Relaxed structures: Fm-3m Ag(100) on I-4 Cu2ZnSnSe4(100)

8 cells of Ag(100) on 1 of Cu2ZnSnSe4(100), with [011] along [010]; the film is strained by −1.7% and −1.9% in the plane and +2.4% along its normal. The learned potential PET-MAD placed the film on the substrate, for up to three pairs of terminations. DFT then relaxed up to 6 Å on each side of the interface, with the rest of the substrate held and the rest of the film rigid, and the same atoms of each slab alone.

The interface (Ag48Cu16Se32Sn8Zn8), relaxed in r2SCAN+rVV10:
112
Lattice="5.6784 0 0 0 11.3305 0 0 0 48" pbc="T T F"
Se 0.955 10.595 6.744
Se 4.841 0.908 6.871
Sn 0.591 3.031 7.954
Zn 2.81 0.097 8.256
Cu 0.47 9.152 8.474
Cu 2.75 5.533 9.117
Se 1.232 7.155 9.54
Se 4.369 4.069 9.65
Se 4.255 9.961 9.626
Se 1.506 1.418 9.824
Cu 5.67 11.322 11.039
Cu 2.875 2.86 11.116
Zn 5.605 5.606 11.069
Sn 2.828 8.493 11.127
Se 4.205 1.359 12.418
Se 1.518 4.307 12.463
Se 4.312 7.024 12.614
Se 1.321 9.972 12.57
Zn 2.839 0 13.936
Sn 0 2.833 13.936
Cu 2.839 5.665 13.936
Cu 0 8.498 13.936
Se 1.366 7.024 15.258
Se 4.357 9.972 15.302
Se 4.161 4.307 15.409
Se 1.473 1.359 15.454
Cu 0 0 16.775
Cu 2.839 2.833 16.775
Zn 0 5.665 16.775
Sn 2.839 8.498 16.775
Se 4.205 1.359 18.097
Se 1.518 4.307 18.142
Se 1.321 9.972 18.248
Se 4.312 7.024 18.293
Zn 2.839 0 19.614
Sn 0 2.833 19.614
Cu 2.839 5.665 19.614
Cu 0 8.498 19.614
Se 1.366 7.024 20.936
Se 4.357 9.972 20.981
Se 1.473 1.359 21.132
Se 4.161 4.307 21.087
Cu 0 0 22.454
Cu 2.839 2.833 22.454
Zn 0 5.665 22.454
Sn 2.839 8.498 22.454
Se 4.205 1.359 23.775
Se 1.518 4.307 23.82
Se 1.355 10.018 23.928
Se 4.347 7.049 23.951
Cu 2.939 5.61 25.233
Zn 2.913 0.017 25.326
Sn 0.067 2.744 25.311
Cu 5.644 8.571 25.275
Se 1.474 7.095 26.4
Se 4.155 4.199 26.732
Se 4.333 9.975 26.715
Se 1.443 1.189 26.945
Zn 5.66 5.812 27.73
Cu 2.711 2.843 28.027
Sn 2.272 8.963 28.089
Cu 0.202 10.869 28.328
Se 4.33 7.351 29.133
Se 1.395 4.422 29.217
Ag 4.367 0.34 30.418
Ag 1.534 0.338 30.451
Ag 0.105 9.158 30.607
Ag 2.933 2.83 30.812
Ag 0.011 2.874 30.827
Ag 2.879 5.946 30.883
Ag 2.891 9.057 30.924
Ag 0.049 5.986 31.006
Ag 4.311 1.686 32.946
Ag 1.478 4.54 32.939
Ag 4.299 4.499 32.922
Ag 4.3 7.416 32.92
Ag 1.466 7.461 32.903
Ag 1.46 10.26 32.948
Ag 1.478 1.71 32.981
Ag 4.343 10.237 32.955
Ag 0.054 0.308 35.029
Ag 2.897 0.304 35.023
Ag 0.054 3.144 35.015
Ag 2.893 3.146 35.03
Ag 0.051 5.98 34.98
Ag 2.889 5.981 34.986
Ag 0.053 8.805 35.018
Ag 2.895 8.805 35.014
Ag 1.474 1.726 37.096
Ag 4.313 1.726 37.096
Ag 1.474 4.559 37.096
Ag 4.313 4.559 37.096
Ag 1.474 7.392 37.096
Ag 4.313 7.392 37.096
Ag 1.474 10.224 37.096
Ag 4.313 10.224 37.096
Ag 0.051 0.307 39.194
Ag 2.891 0.307 39.194
Ag 0.051 3.139 39.194
Ag 2.891 3.139 39.194
Ag 0.051 5.972 39.194
Ag 2.891 5.972 39.194
Ag 0.051 8.805 39.194
Ag 2.891 8.805 39.194
Ag 1.47 1.725 41.255
Ag 4.309 1.725 41.255
Ag 1.47 4.557 41.255
Ag 4.309 4.557 41.255
Ag 1.47 7.39 41.255
Ag 4.309 7.39 41.255
Ag 1.47 10.223 41.255
Ag 4.309 10.223 41.255

The strained slab of Fm-3m Ag(100) alone (Ag48), relaxed in r2SCAN+rVV10:
48
Lattice="5.6784 0 0 0 11.3305 0 0 0 24" pbc="T T F"
Ag 0.058 0.309 6.796
Ag 2.897 0.309 6.796
Ag 0.058 3.141 6.796
Ag 2.897 3.141 6.796
Ag 0.058 5.974 6.796
Ag 2.897 5.974 6.796
Ag 0.058 8.806 6.796
Ag 2.897 8.806 6.796
Ag 1.478 1.724 8.858
Ag 4.317 1.724 8.858
Ag 1.478 4.556 8.858
Ag 4.317 4.556 8.858
Ag 1.478 7.389 8.858
Ag 4.317 7.389 8.858
Ag 1.478 10.222 8.858
Ag 4.317 10.222 8.858
Ag 0.06 0.308 10.955
Ag 2.899 0.308 10.955
Ag 0.06 3.14 10.955
Ag 2.899 3.14 10.955
Ag 0.06 5.973 10.955
Ag 2.899 5.973 10.955
Ag 0.06 8.806 10.955
Ag 2.899 8.806 10.955
Ag 1.48 1.724 13.045
Ag 4.319 1.724 13.045
Ag 1.48 4.557 13.045
Ag 4.319 4.557 13.045
Ag 1.48 7.39 13.045
Ag 4.319 7.39 13.045
Ag 1.48 10.222 13.045
Ag 4.319 10.222 13.045
Ag 0.058 0.305 15.143
Ag 2.897 0.305 15.143
Ag 0.058 3.138 15.143
Ag 2.897 3.138 15.143
Ag 0.058 5.97 15.143
Ag 2.897 5.97 15.143
Ag 0.058 8.803 15.143
Ag 2.897 8.803 15.143
Ag 1.476 1.723 17.204
Ag 4.316 1.723 17.204
Ag 1.476 4.555 17.204
Ag 4.316 4.555 17.204
Ag 1.476 7.388 17.204
Ag 4.316 7.388 17.204
Ag 1.476 10.221 17.204
Ag 4.316 10.221 17.204

The interface (Ag48Cu16Se32Sn8Zn8), relaxed in r2SCAN+rVV10:
112
Lattice="5.6784 0 0 0 11.3305 0 0 0 48" pbc="T T F"
Se 1.311 4.441 6.628
Se 4.395 1.289 6.706
Sn 0.035 2.936 8.091
Cu 2.566 5.009 8.418
Zn 3.072 0.709 8.476
Cu 0.001 8.505 9.328
Se 1.52 6.89 9.624
Se 4.139 10.083 9.669
Se 4.228 4.235 9.828
Se 1.338 1.431 9.86
Cu 2.819 2.809 11.161
Zn 5.675 5.664 11.169
Sn 2.82 8.485 11.203
Cu 5.63 11.252 11.162
Se 4.205 1.359 12.51
Se 1.518 4.307 12.555
Se 4.312 7.024 12.706
Se 1.321 9.972 12.661
Zn 2.839 0 14.028
Sn 0 2.833 14.028
Cu 2.839 5.665 14.028
Cu 0 8.498 14.028
Se 1.366 7.024 15.349
Se 4.357 9.972 15.394
Se 1.473 1.359 15.545
Se 4.161 4.307 15.501
Cu 0 0 16.867
Cu 2.839 2.833 16.867
Zn 0 5.665 16.867
Sn 2.839 8.498 16.867
Se 4.205 1.359 18.188
Se 1.518 4.307 18.233
Se 1.321 9.972 18.34
Se 4.312 7.024 18.385
Zn 2.839 0 19.706
Sn 0 2.833 19.706
Cu 2.839 5.665 19.706
Cu 0 8.498 19.706
Se 1.366 7.024 21.028
Se 4.357 9.972 21.072
Se 1.473 1.359 21.224
Se 4.161 4.307 21.179
Cu 0 0 22.545
Cu 2.839 2.833 22.545
Zn 0 5.665 22.545
Sn 2.839 8.498 22.545
Se 4.205 1.359 23.867
Se 1.518 4.307 23.912
Se 1.327 9.985 24.031
Se 4.297 7.01 24.06
Zn 2.772 0.109 25.396
Sn 5.623 2.874 25.388
Cu 2.91 5.586 25.424
Cu 5.666 8.491 25.368
Se 1.224 6.829 26.599
Se 4.394 10.111 26.626
Se 1.514 1.563 26.986
Se 4.27 4.339 26.999
Sn 2.831 8.407 27.78
Cu 0.037 0.091 28.087
Cu 2.548 3.35 28.372
Zn 0.668 5.086 28.453
Se 4.267 6.864 29.287
Se 1.375 9.904 29.339
Ag 4.049 2.639 30.541
Ag 1.186 2.653 30.495
Ag 2.6 5.11 30.545
Ag 5.486 0.177 30.923
Ag 2.738 0.133 30.956
Ag 5.545 5.187 31.013
Ag 5.601 8.363 31.043
Ag 2.754 8.262 31.116
Ag 4.086 4.077 33.05
Ag 1.318 6.832 33.017
Ag 4.168 6.876 33.041
Ag 1.315 9.771 33.043
Ag 4.159 9.812 33.021
Ag 1.28 1.278 33.071
Ag 4.122 1.304 33.071
Ag 1.309 4.042 33.059
Ag 2.711 2.668 35.147
Ag 5.546 2.671 35.13
Ag 2.722 5.502 35.13
Ag 5.559 5.497 35.127
Ag 2.734 8.328 35.092
Ag 5.571 8.329 35.096
Ag 2.719 11.164 35.121
Ag 5.56 11.162 35.134
Ag 1.301 1.25 37.205
Ag 4.14 1.25 37.205
Ag 1.301 4.083 37.205
Ag 4.14 4.083 37.205
Ag 1.301 6.915 37.205
Ag 4.14 6.915 37.205
Ag 1.301 9.748 37.205
Ag 4.14 9.748 37.205
Ag 2.718 2.663 39.303
Ag 5.557 2.663 39.303
Ag 2.718 5.496 39.303
Ag 5.557 5.496 39.303
Ag 2.718 8.328 39.303
Ag 5.557 8.328 39.303
Ag 2.718 11.161 39.303
Ag 5.557 11.161 39.303
Ag 1.297 1.248 41.364
Ag 4.136 1.248 41.364
Ag 1.297 4.081 41.364
Ag 4.136 4.081 41.364
Ag 1.297 6.914 41.364
Ag 4.136 6.914 41.364
Ag 1.297 9.746 41.364
Ag 4.136 9.746 41.364
